Relaxed structures from a DFT study of a regular Si-O bond near the interface of HfO2/SiO2 on Si0.75Ge0.25(001) strained to Si

They can include metastable forms and reference structures, such as a clean host or a free molecule. Learned potentials proposed many of the starting structures, and made any amorphous part.

A reaction's end (Ge22H6Hf33O131Si100), relaxed in r2SCAN:
292
Lattice="10.8885 0 0 0 10.8885 0 1.0626 -0.3853 38.1647" pbc="T T T"
O 2.836 2.763 0.08
O 8.304 8.134 0.127
Si 4.042 3.859 0.225
Si 9.47 9.268 0.202
Si 1.587 1.746 0.327
Si 1.991 7.054 0.293
Si 4.061 9.386 0.28
Si 7.198 6.978 0.401
Si 7.496 1.799 0.487
Si 9.135 3.568 0.486
Ge 2.818 0.053 1.541
Si 0.236 8.133 1.5
Si 8.506 0.047 1.636
Si 5.669 2.769 1.609
Si 3.062 5.502 1.639
Ge 5.579 8.176 1.629
Ge 8.294 5.386 1.733
Ge 0.058 2.749 1.764
Si 4.285 1.37 2.937
Ge 1.548 4.206 2.997
Si 9.799 6.785 2.961
Si 1.51 9.517 2.97
Ge 7.01 9.609 2.968
Si 6.906 4.087 3.134
Si 4.326 6.802 3.11
Si 9.757 1.289 3.175
Ge 8.391 8.153 4.346
Si 5.602 0.035 4.372
Ge 2.922 2.73 4.356
Si 8.335 2.708 4.428
Si 0.191 5.502 4.434
Si 2.901 8.195 4.369
Si 5.639 5.467 4.513
Si 0.247 10.837 4.47
Si 1.578 1.361 5.803
Si 6.963 1.361 5.753
Si 4.247 4.099 5.784
Si 9.723 4.091 5.779
Si 1.554 6.848 5.755
Si 7.031 6.824 5.823
Si 4.274 9.543 5.768
Si 9.728 9.513 5.773
Ge 8.342 -0.004 7.136
Ge 5.598 2.71 7.145
Si 2.954 0.035 7.167
Si 11.086 2.725 7.158
Ge 2.892 5.473 7.16
Si 8.397 5.465 7.172
Ge 11.054 8.14 7.17
Si 5.645 8.188 7.164
Si 9.724 1.362 8.524
Si 1.529 4.098 8.55
Ge 6.988 4.108 8.541
Si 4.304 6.81 8.541
Ge 1.554 9.56 8.541
Si 4.279 1.364 8.59
Si 9.71 6.793 8.602
Si 6.995 9.529 8.562
Si 5.676 0.02 9.936
Si 11.021 -0.004 9.911
Si 2.93 2.784 9.906
Si 5.618 5.457 9.94
Ge 2.945 8.164 9.948
Si 8.346 8.178 9.945
Ge 8.346 2.685 9.951
Si 11.079 5.437 9.953
Si 1.53 1.39 11.142
Si 9.685 4.099 11.29
Si 1.549 6.795 11.325
Si 6.963 6.821 11.282
Si 4.35 9.55 11.28
Si 6.992 1.327 11.404
Si 4.296 4.103 11.358
Si 9.68 9.541 11.356
Ge 2.939 0.095 12.508
Ge 11.036 2.65 12.568
Si 2.961 5.519 12.706
Ge 8.313 5.466 12.687
Ge 5.665 8.188 12.736
Si 11.082 8.172 12.675
Si 8.32 -0.041 12.82
Si 5.647 2.716 12.761
Ge 1.56 4.055 13.903
Si 1.628 9.584 13.881
Si 4.281 1.306 14.075
Si 9.744 1.313 14.098
Si 9.732 6.833 14.062
Si 6.957 4.099 14.161
Si 4.22 6.907 14.175
Ge 7.022 9.482 14.359
Si 2.649 2.482 15.243
Si 10.917 5.217 15.233
Si 0.543 0.171 15.309
Si 8.694 2.999 15.332
Si 5.811 5.756 15.45
Si 3.247 8.76 15.353
Si 5.05 10.395 15.404
Si 8.245 7.798 15.621
O 1.574 1.358 15.763
O 9.806 4.119 15.812
O 7.055 6.715 15.895
H 0.79 5.838 16.338
O 3.098 3.272 16.59
O 8.148 2.275 16.708
O 11.177 10.241 16.731
H 5.27 -0.049 16.81
H 8.151 0.527 16.841
O 2.464 8.642 16.828
O 5.072 5.437 16.874
O 8.239 10.46 16.965
O 8.96 7.943 17.094
H 9.181 10.317 17.116
Si 1.281 9.353 17.7
Si 2.632 3.351 18.136
O 6.521 3.677 18.087
Si 7.864 2.796 18.225
O 10.107 5.873 18.209
O 1.106 3.933 18.254
Si 5.304 4.72 18.293
Si 9.814 7.451 18.377
O 11.221 8.252 18.408
O 9.274 3.453 18.706
O 2.734 1.877 18.765
O 3.842 4.216 18.81
O 1.968 10.258 18.85
Si 10.564 4.46 18.857
O 7.399 1.589 19.169
O 5.895 5.664 19.471
Si 2.088 0.746 19.702
O 9.004 7.709 19.789
O 0.592 1.287 20.061
O 6.658 10.1 20.137
Si 7.533 0.568 20.404
O 10.789 4.709 20.426
O 9.137 0.285 20.534
Si 6.383 5.224 20.96
O 2.941 0.548 21.053
Si 10.387 1.041 21.201
O 7.835 4.561 21.189
Si 9.198 7.989 21.38
Hf 6.003 8.824 21.467
O 5.297 4.172 21.592
O 6.389 6.681 21.69
O 10.375 8.949 21.722
O 7.114 1.196 21.827
O 3.257 5.759 21.821
Hf 9.707 4.465 21.994
O 4.156 8.236 22.049
O 10.016 2.418 22.053
O 9.321 6.585 22.247
O 7.863 8.589 22.205
O 2.869 3.136 22.322
Si 3.898 4.367 22.348
O 1.556 7.699 22.303
O 11.013 0.275 22.489
Si 3.019 7.186 22.527
O 5.387 10.289 22.739
Hf 3.161 1.03 22.959
O 11.287 4.809 23.307
Hf 0.69 9.232 23.274
Hf 7.58 6.648 23.502
O 2.577 9.954 23.455
Hf 6.586 0.849 23.706
O 4.915 1.964 23.75
O 1.585 1.811 23.875
O 3.842 4.603 24.006
O 6.472 5.014 23.977
Hf 10.431 1.537 24.11
O 8.857 4.867 24.108
O 8.41 1.991 24.174
O 3.347 7.206 24.204
O 5.881 7.62 24.215
Hf 1.847 3.825 24.326
Hf 4.438 9.192 24.284
O 11.463 7.826 24.811
Hf 10.43 6.032 24.891
O 10.632 10.601 24.89
O 8.734 7.459 24.952
Hf 5.039 5.922 25.143
O 6.222 10.145 25.053
O 3.718 0.338 25.21
Hf 7.502 3.61 25.175
O 11.002 3.068 25.413
O 1.381 5.478 25.621
O 6.585 1.668 25.716
Hf 4.546 2.197 25.885
O 2.717 3.005 26.049
O 5.587 4.011 26.086
Hf 2.155 7.315 26.164
O 3.714 8.771 26.186
O 6.703 6.264 26.482
O 3.758 6.022 26.665
O 8.601 9.766 26.686
O 9.79 5.989 26.766
Hf 6.815 -0.251 26.921
Hf 8.297 7.583 26.946
Hf 10.52 10.418 26.943
O 1.455 0.771 27.002
O 1.277 9.114 27.024
O 7.996 3.753 27.067
Hf 3.018 10.47 27.06
O 9.924 1.45 27.191
Hf 0.936 2.71 27.309
O 4.691 0.878 27.51
O 6.492 8.806 27.715
Hf 6.509 4.909 28.052
O 1.94 6.897 28.225
O 9.97 7.937 28.181
O 7.267 1.124 28.355
O 10.39 3.907 28.358
Hf 8.876 2.489 28.536
O 2.242 3.781 28.471
O 4.904 3.655 28.605
Hf 3.373 5.465 28.647
O 8.022 6.165 28.708
Hf 9.954 5.847 28.909
O 5.22 6.378 29.005
O 2.767 9.715 29.02
O 10.618 10.327 29.028
Hf 0.83 8.505 29.133
Hf 5.596 1.872 29.363
O 0.921 1.859 29.502
Hf 5.76 8.318 29.546
O 7.296 3.461 29.561
O 5.406 10.474 29.816
O 3.726 1.498 30.051
O 11.067 6.929 30.271
O 9.276 1.874 30.431
Hf 2.353 2.96 30.353
O 2.899 5.104 30.533
O 7.376 8.193 30.523
Hf 10.896 0.481 30.74
Hf 3.602 10.353 30.675
O 9.533 4.658 30.89
O 4.395 8.46 31.043
O 0.915 9.353 31.042
O 5.846 2.496 31.395
Hf 7.925 3.234 31.552
O 1.942 0.847 31.754
O 1.049 3.679 31.805
Si 10.57 4.494 32.109
Si 7.704 8.393 32.092
O 3.496 3.371 32.223
O 7.065 4.92 32.223
Hf 11.157 7.86 32.297
O 9.875 0.082 32.43
O 2.384 7.203 32.414
O 9.164 7.832 32.357
O 7.455 9.942 32.462
Hf 2.506 5.174 32.611
Si 4.826 2.592 32.669
O 7.8 1.694 32.782
O 11.227 5.804 32.777
O 6.491 7.581 32.908
O 3.206 9.828 32.855
O 4.255 1.107 33.038
Si 8.402 0.234 33.074
Si 2.742 0.466 33.144
O 4.714 5.933 33.089
Hf 4.045 7.941 33.116
O 9.746 3.576 33.206
Si 6.364 5.927 33.238
O 5.432 3.312 34.002
O 11.188 8.711 34.088
O 1.914 0.77 34.459
O 2.43 5.175 34.573
O 8.254 0.049 34.697
O 7.173 5.826 34.652
Si 9.966 3.422 34.869
O 3.406 7.589 34.971
O 11.495 2.874 35.204
O 8.775 2.492 35.407
O 9.626 4.901 35.41
O 9.247 7.456 35.392
O 3.476 2.531 35.477
Si 5.103 2.785 35.528
Si 10.747 8.124 35.518
Si 1.943 1.952 35.58
Si 8.477 6.047 35.609
Si 2.428 6.426 35.596
Si 7.793 1.224 35.706
O 6.181 1.551 35.658
O 11.809 6.958 35.874
O 5.437 3.776 36.782
O 10.806 9.195 36.769
O 1.845 1.261 37.042
O 2.834 5.85 37.065
O 7.862 5.969 37.11
O 8.114 0.758 37.21
H 5.777 9.574 37.239
H 10.696 3.619 37.333
O 4.009 7.904 37.969

A reaction's end (Ge22H6Hf33O131Si100), relaxed in r2SCAN:
292
Lattice="10.8885 0 0 0 10.8885 0 1.0626 -0.3853 38.1647" pbc="T T T"
O 2.778 2.851 0.069
O 8.238 8.223 0.098
Si 3.999 3.932 0.205
Si 9.423 9.337 0.171
Si 3.99 9.463 0.231
Si 1.545 1.818 0.321
Si 1.939 7.121 0.285
Si 7.151 7.05 0.371
Si 7.455 1.872 0.473
Si 9.083 3.649 0.453
Ge 2.77 0.129 1.514
Si 0.177 8.206 1.472
Si 8.466 0.126 1.609
Si 5.62 2.846 1.58
Si 3.022 5.583 1.619
Ge 5.515 8.255 1.571
Ge 10.892 2.834 1.732
Ge 8.244 5.466 1.704
Si 4.223 1.459 2.901
Si 9.732 6.877 2.929
Si 1.444 9.606 2.932
Ge 6.936 9.701 2.907
Ge 1.483 4.303 2.955
Si 9.698 1.383 3.145
Si 6.845 4.178 3.098
Si 4.27 6.9 3.076
Si 5.537 0.126 4.323
Ge 2.852 2.825 4.304
Si 2.833 8.289 4.327
Ge 8.31 8.254 4.287
Si 0.184 0.043 4.43
Si 8.269 2.802 4.388
Si 0.125 5.598 4.392
Si 5.577 5.564 4.473
Si 6.887 1.458 5.701
Si 4.17 4.198 5.727
Si 9.649 4.196 5.731
Si 1.478 6.951 5.708
Si 4.198 9.648 5.716
Si 9.639 9.616 5.711
Si 1.504 1.47 5.751
Si 6.956 6.939 5.77
Si 2.876 0.147 7.105
Ge 8.263 0.1 7.082
Ge 5.519 2.81 7.083
Si 11.011 2.836 7.104
Ge 2.813 5.571 7.1
Si 8.32 5.584 7.107
Ge 10.956 8.245 7.101
Si 5.562 8.296 7.109
Ge 1.437 9.691 8.448
Si 4.189 1.479 8.528
Si 9.63 1.49 8.457
Si 1.446 4.213 8.499
Ge 6.892 4.242 8.455
Si 4.207 6.923 8.472
Si 9.623 6.902 8.546
Si 6.904 9.644 8.505
Si 10.929 0.131 9.837
Ge 2.803 8.274 9.831
Si 5.582 0.141 9.871
Si 2.848 2.902 9.85
Ge 8.264 2.852 9.858
Si 5.515 5.566 9.867
Si 10.995 5.556 9.899
Si 8.248 8.284 9.88
Si 1.432 1.524 11.079
Si 4.193 9.652 11.141
Si 9.606 4.227 11.242
Si 6.869 6.907 11.208
Si 6.889 1.527 11.281
Si 4.193 4.237 11.308
Si 1.445 6.931 11.268
Si 9.587 9.667 11.256
Ge 2.828 0.194 12.41
Ge 10.969 2.795 12.531
Si 8.227 0.162 12.623
Ge 8.228 5.583 12.647
Ge 5.439 8.234 12.56
Si 10.966 8.306 12.611
Si 5.562 2.878 12.71
Si 2.846 5.649 12.656
Si 1.521 9.711 13.813
Si 4.14 1.456 13.942
Ge 1.426 4.257 13.912
Ge 6.738 9.726 13.928
Si 9.655 1.417 13.997
Si 9.579 7.027 14.022
Si 6.9 4.221 14.157
Si 4.109 6.989 14.159
Si 2.558 2.626 15.16
Si 10.731 5.398 15.234
Si 7.957 8.24 15.24
Si 4.903 10.544 15.25
Si 0.449 0.304 15.254
Si 8.63 3.045 15.301
Si 3.121 8.867 15.283
Si 5.79 5.917 15.434
O 1.444 1.538 15.659
O 6.853 7.128 15.745
O 9.686 4.225 15.752
H 0.56 5.982 16.384
O 3.205 3.227 16.526
H 8.305 10.054 16.532
H 5.315 0.045 16.631
O 8.441 9.102 16.564
O 8.276 2.191 16.662
O 2.325 8.719 16.744
O 11.132 10.425 16.693
O 5.276 5.46 16.919
O 8.744 6.739 17.593
H 7.934 7.253 17.623
Si 1.125 9.413 17.623
Si 2.838 3.178 18.099
O 6.72 3.598 18.094
Si 8.069 2.712 18.188
O 10.969 8.329 18.194
O 1.323 3.715 18.318
Si 5.499 4.632 18.285
O 9.461 3.449 18.626
Si 9.93 7.17 18.605
O 2.912 1.67 18.665
O 10.793 5.825 18.651
O 4.066 4.022 18.76
O 1.832 10.176 18.871
Si 10.843 4.258 19.001
O 7.669 1.484 19.152
O 6.026 5.566 19.503
Si 2.16 0.661 19.675
O 9.172 7.572 20.003
O 0.73 1.339 20.104
O 6.871 10.009 20.169
Si 7.72 0.5 20.436
O 9.318 0.208 20.638
O 10.964 4.268 20.598
O 3.042 0.446 21.009
Si 6.49 5.127 20.999
O 7.947 4.471 21.236
Si 10.572 0.988 21.269
Hf 6.13 8.728 21.477
O 5.385 4.093 21.623
Si 9.305 7.894 21.572
O 6.503 6.581 21.734
O 7.224 1.15 21.823
O 3.335 5.678 21.846
O 10.405 8.93 21.929
Hf 9.786 4.339 22.096
O 4.28 8.137 22.054
O 10.098 2.286 22.194
O 2.94 3.052 22.293
O 1.662 7.658 22.305
O 7.935 8.471 22.329
Si 3.969 4.277 22.358
O 9.456 6.481 22.407
O 11.309 0.236 22.506
Si 3.118 7.117 22.54
O 5.547 10.17 22.743
Hf 3.194 0.974 22.919
Hf 0.835 9.177 23.348
O 11.366 4.743 23.376
O 2.738 9.882 23.462
Hf 7.64 6.547 23.582
Hf 6.672 0.777 23.7
O 4.965 1.84 23.725
O 1.701 1.775 23.961
O 3.914 4.491 24.025
O 6.534 4.906 24.019
Hf 10.538 1.465 24.172
O 8.496 1.887 24.239
O 8.927 4.762 24.197
O 3.43 7.122 24.219
O 5.953 7.521 24.275
Hf 4.545 9.118 24.311
Hf 1.923 3.776 24.395
O 11.56 7.755 24.849
Hf 10.496 5.976 24.929
O 10.731 10.514 24.912
O 8.804 7.39 25.005
O 6.291 10.084 25.072
Hf 7.565 3.515 25.228
Hf 5.095 5.826 25.178
O 3.777 0.271 25.265
O 11.069 2.997 25.462
O 6.626 1.6 25.719
O 1.441 5.413 25.682
Hf 4.588 2.117 25.876
O 2.784 2.959 26.121
O 5.643 3.931 26.138
Hf 2.231 7.252 26.209
O 3.779 8.709 26.206
O 6.763 6.198 26.509
O 3.824 5.953 26.701
O 8.658 9.711 26.704
O 9.856 5.934 26.807
Hf 6.883 10.591 26.938
O 1.506 0.71 27.035
Hf 8.353 7.527 26.984
Hf 10.578 10.35 26.98
O 8.051 3.695 27.112
O 1.343 9.057 27.054
Hf 3.077 10.414 27.083
O 9.968 1.381 27.213
Hf 0.996 2.649 27.361
O 4.737 0.856 27.542
O 6.535 8.769 27.734
Hf 6.562 4.862 28.088
O 10.031 7.899 28.199
O 2.014 6.853 28.263
O 7.31 1.076 28.376
O 10.439 3.847 28.391
O 2.279 3.742 28.519
Hf 8.93 2.427 28.564
O 4.943 3.646 28.669
Hf 3.443 5.407 28.692
O 8.078 6.12 28.736
Hf 10.01 5.791 28.932
O 5.278 6.348 29.037
O 2.821 9.667 29.052
O 10.667 10.28 29.055
Hf 0.892 8.455 29.159
Hf 5.632 1.832 29.378
O 0.958 1.808 29.523
O 7.34 3.404 29.581
Hf 5.791 8.293 29.562
O 5.446 10.451 29.846
O 3.76 1.467 30.075
O 11.117 6.883 30.291
Hf 2.38 2.919 30.39
O 9.318 1.832 30.464
O 7.415 8.178 30.525
O 2.934 5.07 30.571
Hf 3.641 10.327 30.701
Hf 10.93 0.436 30.769
O 9.56 4.63 30.892
O 4.429 8.432 31.066
O 0.952 9.316 31.066
O 5.869 2.468 31.411
Hf 7.951 3.202 31.568
O 1.972 0.82 31.773
O 1.065 3.646 31.828
Si 10.589 4.469 32.117
Si 7.73 8.359 32.099
O 7.077 4.891 32.213
O 3.506 3.332 32.253
Hf 11.18 7.825 32.308
O 2.403 7.175 32.43
O 9.186 7.786 32.364
O 9.898 0.046 32.457
O 7.482 9.902 32.489
Hf 2.525 5.146 32.635
Si 4.848 2.564 32.68
O 7.816 1.658 32.792
O 11.245 5.772 32.797
O 6.505 7.547 32.897
O 3.232 9.803 32.877
Si 8.421 0.202 33.094
O 4.284 1.08 33.063
O 4.724 5.903 33.099
Hf 4.066 7.914 33.125
Si 2.768 0.441 33.165
O 9.738 3.562 33.203
Si 6.374 5.895 33.229
O 5.449 3.308 34.001
O 11.199 8.717 34.078
O 1.924 0.759 34.467
O 2.431 5.17 34.597
O 7.183 5.803 34.641
O 8.252 0.041 34.719
Si 9.958 3.422 34.867
O 3.416 7.581 34.979
O 11.487 2.873 35.186
O 8.761 2.499 35.403
O 9.628 4.906 35.402
O 9.249 7.463 35.372
O 3.47 2.537 35.465
Si 5.095 2.798 35.525
Si 10.743 8.141 35.505
Si 1.937 1.959 35.568
Si 8.48 6.053 35.594
Si 2.421 6.434 35.602
Si 7.779 1.231 35.704
O 6.166 1.56 35.666
O 11.805 6.98 35.876
O 10.784 9.233 36.738
O 5.416 3.813 36.761
O 1.819 1.291 37.036
O 2.811 5.873 37.08
O 7.85 6.002 37.089
O 8.089 0.785 37.214
H 5.69 9.65 37.181
H 10.653 3.695 37.303
O 3.924 7.987 37.937

A reaction's end (Ge22H6Hf33O131Si100), relaxed in r2SCAN:
292
Lattice="10.8885 0 0 0 10.8885 0 1.0626 -0.3853 38.1647" pbc="T T T"
O 2.845 2.771 0.085
O 8.314 8.141 0.13
Si 4.053 3.867 0.22
Si 9.481 9.275 0.196
Si 1.597 1.753 0.328
Si 2.003 7.063 0.291
Si 4.074 9.396 0.277
Si 7.209 6.984 0.398
Si 7.508 1.806 0.485
Si 9.148 3.577 0.483
Ge 2.832 0.062 1.54
Si 0.248 8.143 1.496
Si 8.521 0.057 1.632
Si 5.682 2.78 1.606
Si 3.076 5.512 1.636
Ge 5.592 8.186 1.626
Ge 8.308 5.395 1.731
Ge 0.071 2.76 1.764
Si 4.299 1.381 2.935
Ge 1.562 4.218 2.993
Si 9.813 6.796 2.958
Si 1.524 9.527 2.967
Ge 7.024 9.62 2.965
Si 6.92 4.097 3.132
Si 4.34 6.813 3.107
Si 9.77 1.299 3.173
Ge 8.406 8.167 4.343
Si 5.618 0.048 4.369
Ge 2.936 2.743 4.353
Si 8.35 2.719 4.425
Si 0.206 5.514 4.43
Si 2.916 8.206 4.366
Si 0.263 -0.039 4.466
Si 5.655 5.479 4.511
Si 1.593 1.375 5.799
Si 6.98 1.374 5.751
Si 4.262 4.112 5.781
Si 9.739 4.103 5.775
Si 7.046 6.838 5.82
Si 1.57 6.86 5.752
Si 9.745 9.526 5.771
Si 4.29 9.555 5.764
Ge 8.36 0.01 7.134
Ge 5.615 2.725 7.14
Si 2.971 0.05 7.161
Si 0.213 2.74 7.155
Ge 2.909 5.488 7.159
Si 8.414 5.48 7.166
Si 5.661 8.202 7.162
Ge 11.073 8.154 7.166
Si 9.74 1.378 8.523
Si 1.546 4.112 8.546
Ge 7.003 4.128 8.535
Si 4.32 6.827 8.542
Ge 1.573 9.575 8.537
Si 4.297 1.378 8.582
Si 9.727 6.806 8.595
Si 7.012 9.543 8.56
Si 5.694 0.037 9.931
Si 11.041 0.009 9.906
Ge 8.361 2.708 9.945
Si 2.953 2.8 9.898
Si 5.636 5.475 9.941
Si 11.097 5.454 9.947
Si 8.363 8.189 9.941
Ge 2.964 8.183 9.951
Si 1.557 1.403 11.129
Si 9.703 4.12 11.285
Si 1.563 6.814 11.323
Si 6.988 6.833 11.288
Si 4.375 9.569 11.284
Si 9.698 9.55 11.348
Si 7.004 1.354 11.394
Si 4.314 4.12 11.355
Ge 2.961 0.112 12.507
Ge 11.06 2.665 12.542
Si 2.978 5.539 12.698
Ge 8.333 5.477 12.699
Ge 5.683 8.195 12.745
Si 11.096 8.187 12.68
Si 8.34 -0.016 12.792
Si 5.665 2.741 12.766
Ge 1.567 4.077 13.881
Si 1.646 9.602 13.874
Si 4.29 1.337 14.077
Si 9.773 1.323 14.06
Si 9.747 6.85 14.08
Si 6.986 4.106 14.177
Si 4.234 6.916 14.182
Ge 7.04 9.528 14.342
Si 2.642 2.508 15.229
Si 10.926 5.215 15.234
Si 0.547 0.182 15.299
Si 8.721 2.965 15.326
Si 3.254 8.772 15.352
Si 5.056 10.416 15.395
Si 5.835 5.771 15.453
Si 8.257 7.84 15.623
O 1.569 1.384 15.742
O 9.824 4.104 15.797
O 7.048 6.776 15.903
H 0.809 5.823 16.338
O 3.071 3.31 16.575
O 8.207 2.179 16.667
O 11.19 10.251 16.705
H 5.295 -0.052 16.81
O 2.477 8.656 16.826
O 5.106 5.449 16.886
O 8.893 8.085 17.123
Si 1.277 9.372 17.683
O 6.501 3.571 17.981
Si 2.594 3.369 18.121
Si 7.887 2.738 18.154
O 1.084 3.987 18.241
Si 5.314 4.62 18.249
O 10.051 5.925 18.156
Si 9.789 7.51 18.363
O 11.218 8.263 18.381
O 9.247 3.495 18.634
O 2.688 1.89 18.733
H 5.654 8.564 18.701
O 3.842 4.194 18.79
Si 10.52 4.51 18.817
O 1.961 10.27 18.839
O 7.456 1.579 19.158
H 5.499 7.086 19.306
O 5.943 5.544 19.446
O 5.298 8.054 19.438
Si 2.072 0.757 19.693
O 8.989 7.749 19.778
O 0.578 1.295 20.057
O 6.676 10.181 20.163
Si 7.545 0.625 20.449
O 10.73 4.749 20.388
O 9.136 0.305 20.606
O 2.936 0.562 21.034
Si 6.382 5.148 20.992
Si 10.407 1.053 21.229
O 7.828 4.495 21.213
Si 9.156 7.994 21.381
Hf 5.939 8.803 21.374
O 5.264 4.117 21.578
O 6.345 6.622 21.674
O 7.096 1.293 21.838
O 3.272 5.76 21.824
O 10.326 8.948 21.767
Hf 9.716 4.472 22.001
O 10.053 2.432 22.08
O 9.281 6.576 22.22
O 4.156 8.235 22.18
O 7.791 8.558 22.163
O 2.83 3.133 22.317
O 1.548 7.692 22.308
Si 3.876 4.347 22.352
O 11.047 0.276 22.498
Si 3.001 7.166 22.568
O 5.315 10.337 22.707
Hf 3.16 1.005 22.956
O 11.293 4.824 23.306
Hf 0.675 9.223 23.292
Hf 7.552 6.642 23.495
O 2.553 9.953 23.471
Hf 6.547 0.847 23.688
O 4.887 1.981 23.755
O 1.595 1.798 23.905
O 3.83 4.581 24.007
O 6.463 4.994 23.972
Hf 10.434 1.526 24.129
O 8.853 4.856 24.099
O 8.413 1.971 24.185
O 3.317 7.161 24.238
O 5.87 7.587 24.244
Hf 1.837 3.811 24.334
Hf 4.445 9.174 24.258
O 11.451 7.809 24.821
Hf 10.42 6.017 24.902
O 8.72 7.439 24.947
O 10.624 10.579 24.892
O 6.234 10.119 25.019
O 3.727 0.33 25.213
Hf 7.501 3.591 25.168
Hf 5.029 5.897 25.154
O 10.991 3.066 25.418
O 1.365 5.461 25.641
O 6.568 1.649 25.702
Hf 4.532 2.189 25.888
O 2.707 3.003 26.066
O 5.585 3.994 26.089
Hf 2.151 7.299 26.169
O 3.703 8.76 26.173
O 6.698 6.244 26.491
O 3.754 6.002 26.679
O 8.596 9.748 26.683
O 9.768 5.972 26.772
Hf 6.81 -0.265 26.893
Hf 8.287 7.566 26.944
Hf 10.515 10.399 26.947
O 1.449 0.758 26.999
O 1.27 9.099 27.027
O 7.989 3.731 27.064
Hf 3.016 10.453 27.05
O 9.92 1.433 27.184
Hf 0.934 2.698 27.316
O 4.684 0.865 27.513
O 6.478 8.8 27.707
Hf 6.503 4.891 28.055
O 1.942 6.887 28.238
O 9.966 7.921 28.18
O 7.26 1.103 28.34
O 10.38 3.89 28.361
Hf 8.868 2.468 28.53
O 2.231 3.773 28.485
O 4.898 3.639 28.608
Hf 3.371 5.454 28.657
O 8.013 6.148 28.717
Hf 9.944 5.832 28.911
O 5.219 6.365 29.012
O 2.766 9.701 29.016
O 10.611 10.313 29.031
Hf 0.827 8.49 29.132
Hf 5.592 1.848 29.358
O 0.919 1.845 29.506
Hf 5.757 8.31 29.541
O 7.292 3.44 29.56
O 5.401 10.465 29.824
O 3.721 1.484 30.055
O 11.06 6.917 30.274
O 9.269 1.856 30.429
Hf 2.351 2.946 30.359
O 2.902 5.089 30.545
O 7.376 8.194 30.519
Hf 10.892 0.469 30.739
Hf 3.593 10.339 30.672
O 9.529 4.643 30.895
O 4.392 8.446 31.041
O 0.919 9.34 31.041
O 5.844 2.479 31.395
Hf 7.921 3.219 31.547
O 1.94 0.836 31.76
O 1.047 3.666 31.811
Si 10.568 4.482 32.112
Si 7.703 8.386 32.088
O 3.493 3.355 32.233
O 7.066 4.905 32.225
Hf 11.157 7.846 32.292
O 9.875 0.071 32.434
O 2.384 7.189 32.416
O 9.164 7.824 32.357
O 7.454 9.931 32.47
Hf 2.504 5.16 32.616
Si 4.826 2.577 32.669
O 7.801 1.685 32.788
O 11.225 5.791 32.78
O 6.491 7.569 32.901
O 3.204 9.815 32.856
O 4.256 1.095 33.048
Si 8.402 0.224 33.077
Si 2.743 0.454 33.146
O 4.716 5.921 33.095
Hf 4.046 7.929 33.109
O 9.747 3.564 33.212
Si 6.366 5.917 33.237
O 5.437 3.299 34.001
O 11.193 8.702 34.085
O 1.919 0.761 34.466
O 2.43 5.169 34.581
O 8.257 0.043 34.703
O 7.179 5.821 34.651
Si 9.97 3.415 34.871
O 3.41 7.585 34.971
O 11.498 2.867 35.21
O 8.779 2.488 35.416
O 9.63 4.895 35.415
O 9.254 7.452 35.394
O 3.481 2.526 35.483
Si 5.108 2.78 35.527
Si 10.754 8.12 35.515
Si 1.948 1.946 35.581
Si 8.482 6.043 35.607
Si 2.433 6.425 35.595
Si 7.797 1.219 35.709
O 6.185 1.546 35.667
O 11.815 6.957 35.883
O 5.444 3.778 36.778
O 10.812 9.198 36.764
O 1.853 1.26 37.048
O 2.845 5.854 37.068
O 7.869 5.972 37.111
O 8.12 0.756 37.216
H 5.79 9.584 37.236
H 10.714 3.631 37.334
O 4.021 7.913 37.968
